Relaxed structures: Fm-3m PaAs(100) on Fm-3m PmPo(100)

5 cells of PaAs(100) on 4 of PmPo(100), with [031] along [011]; the film is strained by −0.2% and −0.2% in the plane and +0.3% along its normal. The learned potential PET-MAD placed the film on the substrate, for up to three pairs of terminations. DFT then relaxed up to 6 Å on each side of the interface, with the rest of the substrate held and the rest of the film rigid, and the same atoms of each slab alone.

The interface (20 As, 20 Pa, 16 Pm and 16 Po atoms), relaxed in r2SCAN+rVV10:
72
Lattice="9.1018 0 0 0 9.1018 0 0 0 35.84" pbc="T T F"
Po 0.013 4.548 6.733
Po 4.564 4.548 6.733
Po 0.013 9.099 6.733
Po 4.564 9.099 6.733
Pm 2.294 2.276 7.338
Pm 6.845 2.276 7.338
Pm 2.294 6.827 7.338
Pm 6.845 6.827 7.338
Pm 0.011 0.002 10.219
Pm 4.562 0.002 10.219
Pm 0.011 4.553 10.219
Pm 4.562 4.553 10.219
Po 2.282 2.277 10.481
Po 6.833 2.277 10.481
Po 2.282 6.828 10.481
Po 6.833 6.828 10.481
Po 4.527 0.162 13.534
Po 9.086 4.724 13.54
Po 9.085 8.966 13.522
Pm 2.048 2.289 13.597
Po 4.538 4.411 13.615
Pm 6.621 6.851 13.599
Pm 7.003 2.292 13.68
Pm 2.456 6.832 13.668
Po 2.412 2.41 16.733
Po 7.088 6.967 16.726
Pm 0.137 0.181 16.811
Po 6.425 2.102 16.849
Pm 8.807 4.097 16.828
Po 1.972 6.657 16.835
Pm 4.318 8.864 16.804
Pm 4.648 4.992 17.028
As 4.247 0.882 19.693
As 8.058 2.886 19.729
As 2.531 4.609 19.735
As 0.575 8.399 19.701
Pa 6.957 0.09 19.836
As 5.962 6.366 19.791
Pa 1.622 1.952 19.889
Pa 8.817 5.669 19.914
Pa 3.245 7.316 19.936
Pa 5.285 3.56 20.004
Pa 4.275 0.987 22.65
Pa 0.617 8.261 22.642
As 6.999 0.071 22.711
As 1.53 1.889 22.743
Pa 7.904 2.802 22.655
Pa 2.443 4.629 22.67
Pa 6.083 6.447 22.687
As 5.168 3.728 22.796
As 8.81 5.524 22.752
As 3.361 7.363 22.764
As 4.263 0.983 25.52
As 7.903 2.803 25.52
As 2.442 4.624 25.52
As 6.083 6.444 25.52
As 0.622 8.264 25.52
Pa 6.997 0.07 25.629
Pa 1.536 1.89 25.629
Pa 5.177 3.711 25.629
Pa 8.817 5.531 25.629
Pa 3.356 7.352 25.629
Pa 4.268 0.964 28.259
Pa 7.909 2.784 28.259
Pa 2.447 4.604 28.259
Pa 6.088 6.425 28.259
Pa 0.627 8.245 28.259
As 6.994 0.048 28.634
As 1.533 1.869 28.634
As 5.174 3.689 28.634
As 8.815 5.509 28.634
As 3.354 7.33 28.634

The strained slab of Fm-3m PaAs(100) alone (20 As and 20 Pa atoms), relaxed in r2SCAN+rVV10:
40
Lattice="9.1018 0 0 0 9.1018 0 0 0 22.4" pbc="T T F"
As 4.445 0.167 6.664
As 8.086 1.987 6.664
As 2.625 3.808 6.663
As 6.266 5.628 6.664
As 0.804 7.448 6.664
Pa 1.714 1.076 7.059
Pa 5.354 2.896 7.059
Pa 8.995 4.717 7.059
Pa 3.534 6.537 7.059
Pa 7.175 8.357 7.059
Pa 4.443 0.176 9.7
Pa 8.084 1.996 9.7
Pa 2.623 3.816 9.7
Pa 6.264 5.637 9.7
Pa 0.803 7.457 9.7
As 1.713 1.086 9.845
As 5.354 2.906 9.845
As 8.995 4.727 9.845
As 3.534 6.547 9.845
As 7.175 8.367 9.845
As 4.442 0.182 12.579
As 8.082 2.002 12.579
As 2.621 3.822 12.579
As 6.262 5.643 12.579
As 0.801 7.463 12.579
Pa 1.715 1.089 12.689
Pa 5.356 2.91 12.689
Pa 8.996 4.73 12.689
Pa 3.535 6.55 12.689
Pa 7.176 8.371 12.689
Pa 4.447 0.162 15.319
Pa 8.088 1.983 15.319
Pa 2.626 3.803 15.319
Pa 6.267 5.623 15.319
Pa 0.806 7.444 15.319
As 1.712 1.067 15.693
As 5.353 2.888 15.693
As 8.994 4.708 15.693
As 3.533 6.529 15.693
As 7.173 8.349 15.693
